Relaxed structures: R-3m PtTe(0001) on P-3m1 CaZn2As2(0001)

1 cell of PtTe(0001) on 1 of CaZn2As2(0001), with [11-20] along [11-20]; the film is strained by +4.4% and +4.4% in the plane and −5.0% along its normal. The learned potential PET-MAD placed the film on the substrate, for up to three pairs of terminations. DFT then relaxed up to 6 Å on each side of the interface, with the rest of the substrate held and the rest of the film rigid, and the same atoms of each slab alone.

The interface (8 As, 4 Ca, 4 Pt, 4 Te and 8 Zn atoms), relaxed in r2SCAN+rVV10:
28
Lattice="4.1336 0 0 -2.0668 3.5798 0 0 0 51.84" pbc="T T F"
Zn 2.067 1.195 6.729
As -0.003 2.387 7.103
Ca 0.002 0.005 9.043
As 2.067 1.194 10.843
Zn 0 2.386 11.611
Zn 2.067 1.193 13.425
As 0 2.386 14.197
Ca 0 0 15.999
As 2.067 1.193 17.801
Zn 0 2.386 18.573
Zn 2.067 1.193 20.388
As 0 2.386 21.16
Ca 0 0 22.962
As 2.067 1.193 24.764
Zn 0 2.386 25.536
Zn 2.067 1.193 27.351
As 0.003 2.385 28.101
Ca 2.066 3.579 29.944
As 2.064 1.193 31.753
Zn 0.001 2.384 32.359
Te -0.023 2.395 35.06
Pt 4.108 0.01 36.181
Pt 2.041 1.204 37.585
Te -0.033 2.401 38.745
Te -2.031 3.561 41.424
Pt 2.102 1.172 42.575
Pt 0.033 2.364 43.998
Te -2.035 3.557 45.108

The strained slab of R-3m PtTe(0001) alone (4 Pt and 4 Te atoms), relaxed in r2SCAN+rVV10:
8
Lattice="4.1336 0 0 -2.0668 3.5798 0 0 0 24" pbc="T T F"
Te -0.06 2.416 6.968
Pt 4.074 0.029 8.103
Pt 2.006 1.224 9.494
Te -0.073 2.424 10.668
Te 4.113 0.02 13.338
Pt 2.045 1.21 14.489
Pt -0.023 2.403 15.911
Te 4.11 0.016 17.022
